Relaxed surfaces of LuO2H (I4/m)

Miller indices refer to the conventional cell with roughly a = 11.7 Å, c = 3.5 Å. A slab's termination, or an adsorbate's site, needn't be the most stable one. Unless it was free, the lattice is the bulk crystal's, which may come from another functional.

A (110) slab (8 H, 8 Lu and 16 O atoms), relaxed in r2SCAN:
32
Lattice="3.4131 0 0 1.7065 8.1215 0 0 0 30.6253" pbc="T T F"
H 3.413 5.385 6.765
O 3.413 4.791 7.515
Lu 1.707 4.202 8.878
H 1.707 0.542 9.273
O 3.413 3.076 9.57
O 1.707 0.507 10.232
O 1.707 5.781 10.22
Lu 3.413 1.788 11.25
Lu 3.413 6.561 11.258
O 1.707 2.535 12.303
O 1.707 7.815 12.288
O 3.413 5.28 12.95
H 1.707 7.696 13.24
Lu 1.707 4.186 13.641
H 3.413 2.128 14.661
O 3.413 3.07 14.839
O 1.707 5.051 15.786
H 1.707 5.994 15.964
Lu 3.413 3.936 16.984
H 3.413 0.426 17.385
O 1.707 2.842 17.675
O 3.413 0.307 18.337
O 3.413 5.587 18.323
Lu 1.707 1.561 19.367
Lu 1.707 6.333 19.376
O 3.413 2.34 20.405
O 3.413 7.614 20.393
O 1.707 5.046 21.056
H 3.413 7.579 21.352
Lu 3.413 3.92 21.747
O 1.707 3.331 23.11
H 1.707 2.737 23.86

A (121) slab (16 H, 16 Lu and 32 O atoms), relaxed in r2SCAN:
64
Lattice="8.2988 0 0 1.0528 9.5425 0 0 0 26.4758" pbc="T T F"
H 4.807 6.621 6.938
H 8.227 0.46 7.67
O 4.358 6.785 7.77
O 5.041 0.123 8.045
O 4.868 3.53 8.048
O 8.144 1.301 8.122
Lu 5.964 1.883 8.569
H 7.399 4.313 8.787
Lu 4.569 8.694 8.884
Lu 4.049 5.023 9.126
O 7.615 3.575 9.362
Lu 1.227 2.357 9.491
O 2.565 0.791 9.943
O 2.335 4.083 10.022
O 3.378 7.143 10.219
H 2.46 7.314 10.435
H 6.687 8.576 10.521
O 5.646 1.861 10.704
O 5.761 8.445 10.745
O 5.372 5.179 10.782
Lu 6.644 3.612 11.406
Lu 3.944 0.995 11.623
O 0.443 2.485 11.551
H 8.093 6.038 11.578
Lu 4.738 6.787 12.021
H 0.599 1.744 12.14
O 8.228 5.253 12.113
Lu 2.001 4.24 12.16
O 3.241 2.628 12.791
O 4.06 8.863 12.94
O 3.07 5.883 12.959
H 3.128 8.827 13.166
H 6.224 0.716 13.31
O 5.292 0.679 13.536
O 6.282 3.659 13.517
O 6.11 6.914 13.685
Lu 7.35 5.303 14.316
H 8.753 7.798 14.335
O 1.123 4.29 14.362
Lu 4.614 2.755 14.454
H 1.259 3.505 14.898
O 8.909 7.058 14.925
Lu 5.408 8.548 14.852
Lu 2.707 5.93 15.069
O 3.59 1.097 15.731
O 3.98 4.363 15.694
O 3.705 7.681 15.772
H 2.665 0.967 15.955
H 6.892 2.228 16.041
O 5.974 2.399 16.256
O 7.016 5.46 16.453
O 6.787 8.751 16.532
Lu 8.125 7.185 16.985
O 1.737 5.967 17.114
Lu 5.303 4.52 17.349
Lu 4.782 0.848 17.592
H 1.953 5.229 17.689
Lu 3.387 7.66 17.907
O 4.483 6.012 18.428
O 1.208 8.241 18.354
O 4.31 9.419 18.431
O 4.993 2.757 18.706
H 1.124 9.083 18.806
H 4.544 2.922 19.538

A (100) slab (8 H, 8 Lu and 16 O atoms), relaxed in r2SCAN:
32
Lattice="3.4131 0 0 0 11.4855 0 0 0 28.6951" pbc="T T F"
H 0 9.202 7.464
O 0 9.274 8.418
H 1.707 4.005 9.018
O 1.707 3.069 9.215
O 1.707 0.422 9.601
Lu 0 1.73 9.824
Lu 1.707 9.845 9.787
O 0 9.533 11.076
O 0 1.951 11.878
H 1.707 7.588 12.58
Lu 1.707 1.702 13.158
Lu 0 9.812 13.178
H 1.707 4.602 13.283
O 1.707 8.187 13.329
O 1.707 11.089 13.395
O 1.707 3.893 13.929
O 0 1.85 14.766
O 0 6.139 15.3
H 0 1.141 15.412
O 0 9.041 15.366
Lu 0 4.041 15.537
Lu 1.707 7.417 15.517
H 0 9.64 16.115
O 1.707 3.792 16.817
O 1.707 7.695 17.619
Lu 1.707 4.013 18.871
Lu 0 7.383 18.908
O 0 5.321 19.094
O 0 2.673 19.48
H 0 1.737 19.677
O 1.707 7.954 20.277
H 1.707 8.026 21.231

A (301) slab (20 H, 20 Lu and 40 O atoms), relaxed in r2SCAN with the first 34 atoms held:
80
Lattice="9.6004 0 0 2.7301 9.2041 0 0 0 29.089" pbc="T T F"
Lu 8.94 8.732 11.871
Lu 7.03 3.189 12.123
H 3.594 0.329 12.715
O 2.367 6.624 12.909
O 5.684 6.67 13.018
Lu 10.004 5.315 13.095
O 4.397 0.216 13.228
O 7.024 1.143 13.313
H 2.303 3.066 13.252
O 5.229 3.429 13.25
O 8.921 7.134 13.291
H 2.247 7.496 13.289
Lu 4.147 5.248 13.447
O 8.466 3.893 13.524
O 2.183 3.939 13.632
H 7.826 1.03 13.826
Lu 7.12 7.373 14.418
Lu 5.21 1.831 14.671
H 4.504 8.174 15.263
O 10.148 5.265 15.457
Lu 8.184 3.956 15.642
O 3.864 5.311 15.565
H 10.083 1.708 15.8
O 3.409 2.07 15.798
O 7.101 5.775 15.839
H 10.028 6.138 15.837
O 5.307 8.061 15.776
O 7.934 8.988 15.861
Lu 2.327 3.889 15.994
O 6.646 2.534 16.071
O 9.963 2.58 16.18
H 8.736 8.875 16.374
Lu 5.3 6.015 16.966
Lu 3.39 0.472 17.218
H 8.7 2.868 7.267
H 6.938 5.643 7.697
O 6.788 0.222 7.941
O 7.752 5.911 8.12
O 8.831 2.771 8.213
Lu 8.947 7.636 8.715
O 10.391 6.115 8.812
Lu 7.953 1.068 9.328
H 4.314 8.262 9.36
Lu 8.971 4.546 9.533
O 4.195 7.468 9.886
H 5.424 1.66 10.1
Lu 2.135 6.483 10.409
O 7.613 7.902 10.437
O 10.571 8.379 10.47
O 6.225 1.594 10.627
O 7.139 4.781 10.715
O 8.858 2.492 10.864
H 4.053 4.268 10.851
Lu 6 6.544 10.897
O 10.393 4.934 11.106
O 4.001 5.197 11.09
H 9.645 2.632 11.397
H 2.686 6.572 17.692
O 8.33 4.007 17.999
O 1.938 4.27 17.983
Lu 6.33 2.66 18.192
H 8.277 4.936 18.238
O 3.473 6.712 18.225
O 5.192 4.423 18.374
O 6.106 7.61 18.462
O 1.76 0.825 18.619
O 4.718 1.302 18.652
Lu 10.195 2.721 18.68
H 6.907 7.545 18.989
O 8.136 1.736 19.203
Lu 3.359 4.658 19.556
H 8.017 0.942 19.729
Lu 4.378 8.136 19.761
O 1.94 3.089 20.276
Lu 3.383 1.568 20.374
O 3.5 6.433 20.876
O 4.578 3.293 20.969
O 5.542 8.982 21.148
H 5.393 3.561 21.392
H 3.63 6.336 21.822

A (211) slab (16 H, 16 Lu and 32 O atoms), relaxed in r2SCAN:
64
Lattice="8.2988 0 0 -1.0528 9.5425 0 0 0 27.4507" pbc="T T F"
H 0.311 0.51 7.676
H 5.662 5.933 7.686
O 0.815 1.2 8.122
O 4.977 5.949 8.357
O 5.968 2.779 8.918
O 5.837 9.092 8.997
Lu 2.563 1.059 9.289
Lu 4.39 7.8 9.433
Lu 4.688 4.152 9.648
Lu 7.307 1.441 9.713
O 2.971 2.922 10.017
O 2.842 9.182 10.048
H -0.199 4.129 10.335
H 2.288 5.906 10.313
O 3.237 6.001 10.409
O 1.136 0.9 10.901
O -0.039 3.399 10.937
H 1.226 0.166 11.511
O 5.396 4.553 11.602
O 4.999 7.79 11.567
H 5.891 8.143 11.625
O 6.313 1.315 11.698
Lu 1.945 2.892 11.929
Lu 4.637 0.1 12.097
Lu 6.684 3.196 12.621
Lu 4.035 5.901 12.552
O 3.244 1.496 12.894
O 2.386 4.658 12.998
H 1.744 7.492 12.976
O 2.657 7.756 13.105
H 7.444 5.939 13.302
O 0.405 2.657 13.641
O 7.543 5.132 13.81
H 0.504 1.85 14.149
O 5.291 0.033 14.346
H 6.204 0.297 14.475
O 5.562 3.131 14.452
O 4.704 6.292 14.557
Lu 1.264 4.593 14.829
Lu 3.912 1.888 14.899
Lu 3.311 7.689 15.354
Lu 6.003 4.897 15.522
O 2.552 3.236 15.849
O 1.635 6.474 15.753
H 1.004 9.188 15.825
H 6.722 7.623 15.94
O 1.896 9.542 15.884
O -0.312 4.39 16.513
O 6.812 6.889 16.55
O 4.711 1.788 17.041
H 5.66 1.883 17.137
H -0.152 3.66 17.116
O 4.977 4.867 17.434
O 4.053 8.149 17.403
Lu 0.641 6.348 17.738
Lu 3.26 3.637 17.803
Lu 2.505 9.531 18.018
Lu 5.385 6.73 18.162
O 1.98 5.009 18.533
O 1.058 8.24 18.454
O 2.971 1.839 19.094
O 7.133 6.589 19.329
H 2.285 1.856 19.765
H -0.662 7.278 19.775

A (231) slab (20 H, 20 Lu and 40 O atoms), relaxed in r2SCAN:
80
Lattice="8.2988 0 0 1.7546 11.6484 0 0 0 27.2296" pbc="T T F"
O 5.716 4.698 7.618
H 4.379 8.98 7.979
H 0.592 1.457 8.118
O 5.766 1.379 8.372
O 0.561 2.381 8.373
H 8.237 5.543 8.382
H 7.047 9.808 8.451
Lu 6.72 3.179 8.562
Lu 4.748 6.138 8.632
O 4.273 8.248 8.586
O 8.373 4.905 9.086
O 6.444 10.081 9.144
Lu 4.428 0.557 9.585
Lu 1.903 3.648 9.562
O 3.085 5.384 9.653
O 6.044 6.742 10.151
O 3.312 2.289 10.297
O 6.308 3.603 10.646
H 8.848 7.807 10.566
Lu 5.386 8.724 10.627
Lu 7.37 5.409 11.07
O 4.831 10.945 11.093
O 8.933 7.151 11.263
H 3.935 11.208 11.312
H 6.458 0.834 11.405
O 5.504 0.764 11.492
O 1.136 4.306 11.515
Lu 2.698 6.229 11.615
Lu 4.664 2.996 11.841
O 3.744 8.044 11.848
H 1.324 3.815 12.317
O 6.747 9.145 12.285
O 3.961 4.846 12.627
H 9.499 10.205 12.797
Lu 6.14 11.039 13.033
O 7.051 5.937 13.115
Lu 8.038 7.82 13.341
O 3.7 1.649 13.469
O 9.609 9.589 13.524
H 2.755 1.627 13.635
H 6.947 3.161 13.595
O 1.848 6.848 13.705
O 6.003 3.14 13.761
Lu 3.419 8.618 13.888
O 4.406 10.501 14.115
Lu 5.317 5.398 14.196
H 1.958 6.232 14.432
O 7.496 11.591 14.602
H 8.378 0.973 14.912
O 4.71 7.292 14.945
Lu 5.038 1.793 15.388
O 7.713 8.394 15.382
Lu 8.759 10.208 15.614
O 0.267 0.482 15.715
O 4.198 4.024 15.738
H 3.245 3.955 15.825
H 7.522 5.229 15.917
O 2.524 9.286 15.967
O 6.626 5.493 16.136
Lu 4.087 11.028 16.16
O 3.394 1.186 16.583
Lu 6.071 7.713 16.603
H 2.609 8.63 16.664
O 6.39 2.499 16.933
O 5.413 9.695 17.079
Lu 5.274 4.232 17.644
O 8.372 11.053 17.577
Lu 7.8 1.141 17.668
O 5.013 6.356 18.086
O 3.084 11.532 18.143
O 7.184 8.19 18.643
Lu 6.71 10.299 18.597
Lu 2.982 1.61 18.667
H 4.41 6.629 18.778
H 3.22 10.894 18.847
O 0.843 2.408 18.856
O 3.937 3.41 18.858
H 0.812 3.332 19.112
H 7.078 7.457 19.25
O 3.986 0.091 19.612
